Relaxed crystal structures

KSmPdO3 (C2/m), relaxed in r2SCAN:
{"group": "C2/m", "cell": {"a": 13.119, "b": 3.925, "c": 7.361, "beta": 104.69}, "sites": [["K", "4i", 0.1432, 0, 0.064], ["Sm", "4i", 0.1496, 0, 0.5776], ["Pd", "4i", 0.4932, 0, 0.7249], ["O", "4i", 0.0065, 0, 0.3085], ["O", "4i", 0.3305, 0, 0.6328], ["O", "4i", 0.3473, 0, 0.2239]]}

KPd2Te3 (R-3m), relaxed in r2SCAN:
{"group": "R-3m", "cell": {"a": 7.952, "c": 19.965}, "sites": [["Pd", "3a", 0, 0, 0], ["Pd", "9e", 0.5, 0, 0], ["Te", "18h", 0.1711, 0.8289, 0.0665], ["K", "6c", 0, 0, 0.2083]]}

KNb2O5 (P21/m), relaxed in r2SCAN:
{"group": "P2_1/m", "cell": {"a": 6.451, "b": 4.006, "c": 9.758, "beta": 93.03}, "sites": [["K", "2e", 0.185, 0.25, 0.1559], ["Nb", "2e", 0.2348, 0.25, 0.7143], ["Nb", "2e", 0.6789, 0.25, 0.5502], ["O", "2e", 0.1648, 0.25, 0.8866], ["O", "2e", 0.331, 0.25, 0.479], ["O", "2e", 0.5508, 0.25, 0.7218], ["O", "2e", 0.7372, 0.25, 0.3378], ["O", "2e", 0.9499, 0.25, 0.632]]}
